Relaxed structures from a DFT study of CH2CCHCCH adsorbed on Ni/Si-terminated NiSi(111)

They can include metastable forms and reference structures, such as a clean host or a free molecule. Learned potentials proposed many of the starting structures, and made any amorphous part.

A slab (C5H4Ni42Si48), relaxed in rev-vdW-DF2 with the first 51 atoms held:
99
Lattice="12.2077 0 0 -3.6401 9.4845 0 0 0 25" pbc="T T F"
Si 10.925 0.632 6
Si 5.643 3.794 6
Si 0.36 6.955 6
Ni 10.224 2.833 6.214
Ni 4.942 5.995 6.214
Ni -0.341 9.156 6.214
Si 5.426 0.475 6.349
Si 0.144 3.637 6.349
Si 7.069 6.798 6.349
Si 1.746 1.488 6.425
Si 8.671 4.65 6.425
Si 3.389 7.811 6.425
Ni 3.874 2.291 6.56
Ni -1.409 5.453 6.56
Ni 5.516 8.614 6.56
Si 8.455 1.331 6.774
Si 3.172 4.492 6.774
Si -2.11 7.654 6.774
Ni 6.365 2.25 7.511
Ni 1.083 5.412 7.511
Ni 8.008 8.573 7.511
Ni -0.119 1.743 7.78
Ni 6.806 4.905 7.78
Ni 1.523 8.066 7.78
Si 9.998 2.662 8.517
Si 4.716 5.824 8.517
Si -0.567 8.985 8.517
Ni 2.372 1.702 8.731
Ni 9.297 4.863 8.731
Ni 4.015 8.025 8.731
Si 6.102 0.357 8.942
Si 4.499 2.505 8.866
Si 0.82 3.518 8.942
Si -0.783 5.667 8.866
Si 7.745 6.68 8.942
Si 6.142 8.828 8.866
Ni 8.229 1.16 9.077
Ni 2.947 4.321 9.077
Ni -2.336 7.483 9.077
Si 0.603 0.2 9.291
Si 7.528 3.361 9.291
Si 2.246 6.522 9.291
Ni 10.721 1.119 10.028
Ni 5.438 4.28 10.028
Ni 0.156 7.441 10.028
Ni 4.236 0.612 10.296
Ni -1.046 3.773 10.296
Ni 5.879 6.934 10.296
Si 2.147 1.531 11.033
Si 9.072 4.692 11.033
Si 3.789 7.854 11.033
Ni 6.724 0.558 11.22
Ni 8.362 6.874 11.23
Ni 1.419 3.717 11.272
Si 8.845 1.363 11.42
Si 3.575 4.483 11.405
Si -0.081 5.548 11.434
Si -1.687 7.697 11.378
Si 6.8 8.719 11.44
Si 5.189 2.357 11.542
Ni 2.03 6.332 11.57
Ni -3.267 9.459 11.614
Ni 7.317 3.218 11.66
Si -0.341 2.214 11.778
Si 6.445 5.369 11.846
Si 1.312 8.558 11.796
Ni 2.833 0.011 12.585
Ni 9.75 3.136 12.595
Ni 4.423 6.291 12.559
Ni -1.936 5.749 12.718
Ni 4.938 8.902 12.818
Ni 3.28 2.636 12.902
Ni 7.964 5.161 13.527
Si 6.536 0.25 13.598
Si 8.769 7.291 13.591
Si 1.217 3.474 13.663
Ni 0.433 5.694 13.7
Ni 5.762 2.539 13.81
Ni 7.316 8.912 13.772
Si 0.953 0.284 13.944
Si 2.533 6.531 13.909
Si 9.493 1.169 14.004
Ni -0.559 1.938 13.964
Si 4.024 4.486 13.99
Si 6.1 6.955 13.969
Si -1.031 7.543 13.992
Ni 1.094 8.265 14.013
Si 4.173 0.98 14.274
Si 7.899 2.816 14.33
Si -1.204 4.176 14.288
C 5.552 4.27 15.024
C 6.489 5.402 14.992
C 8.558 4.148 15.511
C 7.789 5.318 15.626
H 5.449 3.813 16.02
C 9.987 4.164 15.953
H 8.218 6.202 16.122
H 10.269 3.26 16.514
H 10.226 5.054 16.558

A slab (C5H4Ni42Si48), relaxed in rev-vdW-DF2 with the first 51 atoms held:
99
Lattice="12.2077 0 0 -3.6401 9.4845 0 0 0 25" pbc="T T F"
Si 10.925 0.632 6
Si 5.643 3.794 6
Si 0.36 6.955 6
Ni 10.224 2.833 6.214
Ni 4.942 5.995 6.214
Ni -0.341 9.156 6.214
Si 5.426 0.475 6.349
Si 0.144 3.637 6.349
Si 7.069 6.798 6.349
Si 1.746 1.488 6.425
Si 8.671 4.65 6.425
Si 3.389 7.811 6.425
Ni 3.874 2.291 6.56
Ni -1.409 5.453 6.56
Ni 5.516 8.614 6.56
Si 8.455 1.331 6.774
Si 3.172 4.492 6.774
Si -2.11 7.654 6.774
Ni 6.365 2.25 7.511
Ni 1.083 5.412 7.511
Ni 8.008 8.573 7.511
Ni -0.119 1.743 7.78
Ni 6.806 4.905 7.78
Ni 1.523 8.066 7.78
Si 9.998 2.662 8.517
Si 4.716 5.824 8.517
Si -0.567 8.985 8.517
Ni 2.372 1.702 8.731
Ni 9.297 4.863 8.731
Ni 4.015 8.025 8.731
Si 6.102 0.357 8.942
Si 4.499 2.505 8.866
Si 0.82 3.518 8.942
Si -0.783 5.667 8.866
Si 7.745 6.68 8.942
Si 6.142 8.828 8.866
Ni 8.229 1.16 9.077
Ni 2.947 4.321 9.077
Ni -2.336 7.483 9.077
Si 0.603 0.2 9.291
Si 7.528 3.361 9.291
Si 2.246 6.522 9.291
Ni 10.721 1.119 10.028
Ni 5.438 4.28 10.028
Ni 0.156 7.441 10.028
Ni 4.236 0.612 10.296
Ni -1.046 3.773 10.296
Ni 5.879 6.934 10.296
Si 2.147 1.531 11.033
Si 9.072 4.692 11.033
Si 3.789 7.854 11.033
Ni 1.457 3.723 11.211
Ni 8.362 6.867 11.221
Ni 6.703 0.566 11.322
Si 8.848 1.344 11.432
Si 3.58 4.519 11.396
Si -1.708 7.646 11.423
Si 5.178 2.381 11.487
Si -0.117 5.519 11.507
Si 6.823 8.691 11.474
Ni 0.389 0.008 11.583
Ni 7.317 3.169 11.622
Ni 2.015 6.337 11.587
Si 1.301 8.53 11.742
Si -0.289 2.232 11.781
Si 6.584 5.397 11.786
Ni 9.801 3.139 12.518
Ni 4.471 6.301 12.544
Ni -0.84 9.439 12.58
Ni 3.283 2.637 12.825
Ni 4.932 8.928 12.818
Ni -2.024 5.756 12.876
Si 1.265 3.453 13.616
Si 8.161 6.656 13.612
Ni 5.729 2.587 13.731
Ni 0.419 5.684 13.738
Ni 7.351 8.866 13.722
Si 6.598 0.059 13.81
Si 7.967 3.571 13.894
Ni 1.111 8.162 13.915
Si 0.91 0.05 13.979
Si 9.547 1.204 14
Ni -0.493 1.875 13.97
Si 4.194 4.42 14.013
Ni 6.365 5.142 13.986
Si 2.554 6.363 13.953
Si -1.109 7.54 14.034
Si 4.109 0.916 14.156
Si -1.087 4.056 14.276
Si 5.777 7.315 14.274
C 6.864 1.478 15.069
C 8.24 2.058 15.112
C 4.478 1.384 15.941
C 5.829 1.96 15.896
H 8.623 2.331 16.108
H 6.083 2.711 16.659
H 2.626 1.085 16.956
C 3.642 1.481 16.993
H 3.95 1.971 17.923

A slab (C5H4Ni42Si48), relaxed in rev-vdW-DF2 with the first 51 atoms held:
99
Lattice="12.2077 0 0 -3.6401 9.4845 0 0 0 25" pbc="T T F"
Si 10.925 0.632 6
Si 5.643 3.794 6
Si 0.36 6.955 6
Ni 10.224 2.833 6.214
Ni 4.942 5.995 6.214
Ni -0.341 9.156 6.214
Si 5.426 0.475 6.349
Si 0.144 3.637 6.349
Si 7.069 6.798 6.349
Si 1.746 1.488 6.425
Si 8.671 4.65 6.425
Si 3.389 7.811 6.425
Ni 3.874 2.291 6.56
Ni -1.409 5.453 6.56
Ni 5.516 8.614 6.56
Si 8.455 1.331 6.774
Si 3.172 4.492 6.774
Si -2.11 7.654 6.774
Ni 6.365 2.25 7.511
Ni 1.083 5.412 7.511
Ni 8.008 8.573 7.511
Ni -0.119 1.743 7.78
Ni 6.806 4.905 7.78
Ni 1.523 8.066 7.78
Si 9.998 2.662 8.517
Si 4.716 5.824 8.517
Si -0.567 8.985 8.517
Ni 2.372 1.702 8.731
Ni 9.297 4.863 8.731
Ni 4.015 8.025 8.731
Si 6.102 0.357 8.942
Si 4.499 2.505 8.866
Si 0.82 3.518 8.942
Si -0.783 5.667 8.866
Si 7.745 6.68 8.942
Si 6.142 8.828 8.866
Ni 8.229 1.16 9.077
Ni 2.947 4.321 9.077
Ni -2.336 7.483 9.077
Si 0.603 0.2 9.291
Si 7.528 3.361 9.291
Si 2.246 6.522 9.291
Ni 10.721 1.119 10.028
Ni 5.438 4.28 10.028
Ni 0.156 7.441 10.028
Ni 4.236 0.612 10.296
Ni -1.046 3.773 10.296
Ni 5.879 6.934 10.296
Si 2.147 1.531 11.033
Si 9.072 4.692 11.033
Si 3.789 7.854 11.033
Ni 6.688 0.55 11.268
Ni 1.428 3.72 11.258
Ni 8.344 6.896 11.28
Si 8.819 1.292 11.389
Si 3.565 4.49 11.406
Si -1.696 7.707 11.386
Si 5.153 2.369 11.516
Si -0.098 5.535 11.478
Ni 2.011 6.306 11.518
Si 6.807 8.71 11.462
Ni 0.375 0.001 11.574
Ni 7.317 3.193 11.619
Si -0.288 2.22 11.797
Si 6.61 5.392 11.764
Si 1.286 8.528 11.809
Ni 9.791 3.056 12.42
Ni 2.811 0.008 12.598
Ni 4.42 6.248 12.615
Ni -1.991 5.804 12.7
Ni 4.911 8.888 12.842
Ni 3.284 2.68 12.951
Si 6.524 0.2 13.65
Ni 5.81 2.48 13.727
Si 1.193 3.479 13.672
Ni 7.362 8.793 13.722
Ni 0.314 5.642 13.793
Si 2.428 6.484 13.794
Si 8.379 6.719 13.85
Si 0.89 0.163 13.916
Ni 6.484 4.929 13.921
Si 9.523 1.143 13.99
Ni -0.566 1.942 13.997
Si -1.149 7.543 13.991
Ni 1.03 8.243 14.02
Si 8.037 3.014 14.072
Si 4.205 0.98 14.241
Si 4.229 4.4 14.174
Si 5.789 7.218 14.196
Si -1.52 4.136 14.263
C 8.133 5.382 15.177
C 9.067 4.226 15.317
C 5.699 5.933 15.6
C 6.914 5.283 15.945
C 4.418 5.208 15.966
H 9.084 3.801 16.334
H 3.581 5.845 16.283
H 4.601 4.43 16.725
H 6.866 4.489 16.705

A slab (C5H4Ni42Si48), relaxed in rev-vdW-DF2 with the first 51 atoms held:
99
Lattice="12.2077 0 0 -3.6401 9.4845 0 0 0 25" pbc="T T F"
Si 10.925 0.632 6
Si 5.643 3.794 6
Si 0.36 6.955 6
Ni 10.224 2.833 6.214
Ni 4.942 5.995 6.214
Ni -0.341 9.156 6.214
Si 5.426 0.475 6.349
Si 0.144 3.637 6.349
Si 7.069 6.798 6.349
Si 1.746 1.488 6.425
Si 8.671 4.65 6.425
Si 3.389 7.811 6.425
Ni 3.874 2.291 6.56
Ni -1.409 5.453 6.56
Ni 5.516 8.614 6.56
Si 8.455 1.331 6.774
Si 3.172 4.492 6.774
Si -2.11 7.654 6.774
Ni 6.365 2.25 7.511
Ni 1.083 5.412 7.511
Ni 8.008 8.573 7.511
Ni -0.119 1.743 7.78
Ni 6.806 4.905 7.78
Ni 1.523 8.066 7.78
Si 9.998 2.662 8.517
Si 4.716 5.824 8.517
Si -0.567 8.985 8.517
Ni 2.372 1.702 8.731
Ni 9.297 4.863 8.731
Ni 4.015 8.025 8.731
Si 6.102 0.357 8.942
Si 4.499 2.505 8.866
Si 0.82 3.518 8.942
Si -0.783 5.667 8.866
Si 7.745 6.68 8.942
Si 6.142 8.828 8.866
Ni 8.229 1.16 9.077
Ni 2.947 4.321 9.077
Ni -2.336 7.483 9.077
Si 0.603 0.2 9.291
Si 7.528 3.361 9.291
Si 2.246 6.522 9.291
Ni 10.721 1.119 10.028
Ni 5.438 4.28 10.028
Ni 0.156 7.441 10.028
Ni 4.236 0.612 10.296
Ni -1.046 3.773 10.296
Ni 5.879 6.934 10.296
Si 2.147 1.531 11.033
Si 9.072 4.692 11.033
Si 3.789 7.854 11.033
Ni 6.726 0.537 11.218
Ni 8.365 6.901 11.245
Si 8.858 1.316 11.419
Si 5.191 2.365 11.446
Ni 1.406 3.732 11.359
Si 3.55 4.497 11.418
Si -1.701 7.639 11.418
Si -0.082 5.54 11.515
Si 6.805 8.693 11.488
Ni 7.316 3.159 11.573
Ni 2.058 6.347 11.608
Ni -3.263 9.479 11.594
Si 6.665 5.386 11.728
Si -0.326 2.199 11.784
Si 1.29 8.557 11.775
Ni 9.777 3.106 12.505
Ni 4.528 6.279 12.516
Ni -0.83 9.434 12.536
Ni 3.308 2.57 12.788
Ni -1.977 5.76 12.867
Ni 4.899 8.897 12.872
Si 6.516 0.297 13.601
Ni 5.741 2.485 13.7
Ni 0.576 5.69 13.745
Si 8.186 6.566 13.661
Ni 7.332 8.777 13.733
Si 7.892 3.089 13.946
Si 4.331 4.325 13.908
Ni 6.518 4.931 13.874
Si 2.785 6.989 13.89
Si 9.516 1.198 14.045
Ni -0.485 1.812 13.994
Si 1.413 3.152 13.95
Ni 1.014 8.3 13.965
Si -2.735 9.46 13.957
Si -1.02 4.032 14.062
Si -1.085 7.519 14.074
Si 4.121 0.984 14.251
Si 5.788 7.145 14.261
C 3.115 5.079 15.136
C 1.811 4.53 15.177
C 3.439 6.397 15.712
C 4.825 6.929 15.883
H 1.164 4.774 16.034
H 2.732 6.735 16.487
C 5.273 7.396 17.063
H 6.259 7.856 17.158
H 4.667 7.337 17.973
